Relaxed structures: SnO on MoTeSe

In the stack, the two sheets are strained by up to about 3% to share a cell.

The stack (Mo20O28Se20Sn28Te20), relaxed in r2SCAN+rVV10:
116
Lattice="13.6234 0 0 -5.1736 14.7102 0 0 0 23.5158" pbc="T T F"
Te 1.699 0.98 6.989
Te 5.106 0.981 6.993
Te 8.51 0.98 6.992
Te 11.916 0.98 6.991
Te -0.017 3.922 6.989
Te 3.39 3.923 6.992
Te 6.795 3.922 6.993
Te 10.2 3.923 6.991
Te -1.733 6.863 6.989
Te 1.674 6.865 6.992
Te 5.079 6.864 6.993
Te 8.484 6.864 6.992
Te -3.449 9.806 6.99
Te -0.042 9.807 6.991
Te 3.363 9.806 6.994
Te 6.768 9.806 6.992
Te -1.758 12.749 6.99
Te 1.648 12.749 6.994
Te 5.052 12.749 6.992
Te 8.459 12.748 6.99
Mo 3.404 0.001 8.849
Mo 13.621 -0.001 8.849
Mo 1.689 2.942 8.847
Mo -0.026 5.883 8.847
Mo -1.743 8.824 8.847
Mo -3.46 11.766 8.848
Mo 6.811 0.001 8.857
Mo 10.217 0.002 8.853
Mo 5.094 2.943 8.856
Mo 8.501 2.943 8.854
Mo 11.905 2.943 8.85
Mo 3.378 5.886 8.855
Mo 6.786 5.884 8.855
Mo 10.19 5.886 8.851
Mo 1.661 8.828 8.854
Mo 5.07 8.826 8.856
Mo 8.474 8.829 8.851
Mo -0.054 11.769 8.851
Mo 3.354 11.768 8.856
Mo 6.759 11.77 8.852
Se 1.696 0.978 10.453
Se 5.104 0.981 10.475
Se 8.512 0.981 10.469
Se 11.918 0.982 10.47
Se -0.015 3.918 10.454
Se 3.387 3.923 10.473
Se 6.796 3.921 10.471
Se 10.202 3.926 10.47
Se -1.728 6.86 10.459
Se 1.669 6.866 10.467
Se 5.08 6.863 10.473
Se 8.486 6.87 10.468
Se -3.444 9.803 10.465
Se -0.049 9.807 10.462
Se 3.364 9.805 10.475
Se 6.771 9.811 10.467
Se -1.765 12.747 10.455
Se 1.647 12.747 10.475
Se 8.461 12.747 10.468
Se 5.055 12.751 10.467
Sn 7.119 0.169 14.155
Sn 1.889 1.223 14.169
Sn 10.274 2.27 14.158
Sn 5.041 3.321 14.155
Sn -0.197 4.377 14.167
Sn 8.191 5.42 14.158
Sn 2.964 6.473 14.158
Sn -2.28 7.53 14.163
Sn 6.109 8.573 14.158
Sn 0.883 9.626 14.162
Sn 9.262 10.68 14.16
Sn 4.027 11.726 14.157
Sn -1.2 12.778 14.167
Sn 7.183 13.83 14.159
O 0.31 0.17 15.332
O 11.317 0.696 15.336
O 8.698 1.22 15.331
O 6.081 1.746 15.336
O 3.465 2.273 15.333
O 0.844 2.798 15.338
O 11.851 3.322 15.332
O 9.235 3.847 15.335
O 6.617 4.373 15.331
O 4 4.897 15.337
O 1.383 5.424 15.333
O -1.238 5.952 15.337
O 9.769 6.474 15.332
O 7.153 6.999 15.335
O 4.535 7.525 15.333
O 1.919 8.048 15.337
O -0.699 8.576 15.332
O 10.304 9.104 15.337
O 7.688 9.626 15.33
O 5.071 10.152 15.336
O 2.454 10.678 15.335
O -0.164 11.201 15.338
O -2.782 11.728 15.332
O 8.224 12.255 15.337
O 5.606 12.778 15.33
O 2.989 13.304 15.335
O 0.372 13.831 15.335
O -2.246 14.354 15.338
Sn 4.507 0.697 16.507
Sn 12.891 1.745 16.507
Sn 7.658 2.796 16.506
Sn 2.423 3.848 16.507
Sn 10.809 4.899 16.507
Sn 5.576 5.949 16.507
Sn 0.341 7 16.507
Sn 8.729 8.051 16.506
Sn 3.494 9.1 16.507
Sn -1.74 10.152 16.507
Sn 6.646 11.202 16.506
Sn 1.413 12.254 16.507
Sn -3.823 13.304 16.508
Sn 4.565 14.354 16.506
